Relaxed point defects in ScErAl (I4/mmm)

Each is one defect in a periodic cell, named by the atoms that it adds and removes. Nearby atoms may have rearranged, and its site needn't be the most stable one. Unless it was free, the lattice is the bulk crystal's, which may come from another functional.

One interstitial N atom (Al16Er16NSc16), relaxed in r2SCAN with the lattice free:
49
Lattice="0 0 -15.8777 -8.669 0 15.8777 0 8.669 15.8777" pbc="T T T"
Al -2.184 2.183 -5.9
Er -2.157 2.156 -2.78
Sc -4.332 2.168 -0.015
Sc -2.169 4.331 -0.015
Al -4.332 4.331 2.032
Er -6.507 2.156 2.75
Er -2.157 2.156 2.75
Er -2.157 6.506 2.75
Er -4.332 4.331 5.144
Al -6.481 2.183 5.87
Al -2.184 2.183 5.87
Al -2.184 6.479 5.87
Sc -8.667 2.151 7.924
Sc -4.332 2.175 7.924
Sc -6.488 4.331 7.924
Sc -2.177 4.331 7.924
Sc -4.332 6.487 7.924
Sc -2.152 8.665 7.924
Al -6.481 2.183 9.978
Al -6.481 6.479 9.978
Al -2.184 6.479 9.978
Er -8.667 4.331 10.678
Er -4.332 4.331 10.704
Er -4.332 8.665 10.678
Er -6.507 2.156 13.098
Er -6.507 6.506 13.098
Er -2.157 6.506 13.098
Al -8.667 4.331 13.813
Al -4.332 4.331 13.816
Al -4.332 8.665 13.813
Sc -8.667 2.162 15.863
Sc -6.495 4.331 15.863
Sc -8.667 6.5 15.863
Sc -4.332 6.494 15.863
Sc -6.501 8.665 15.863
Sc -2.163 8.665 15.863
Al -8.667 4.331 17.913
Al -8.667 8.665 17.941
Al -4.332 8.665 17.913
Er -6.507 6.506 18.628
Er -8.667 4.331 21.047
Er -4.332 8.666 21.047
Er -8.667 8.666 21.268
Al -6.481 6.479 21.747
Sc -8.667 6.511 23.802
N -8.667 8.666 23.802
Sc -6.513 8.666 23.802
Er -8.667 8.666 26.335
Al -8.667 8.666 29.662
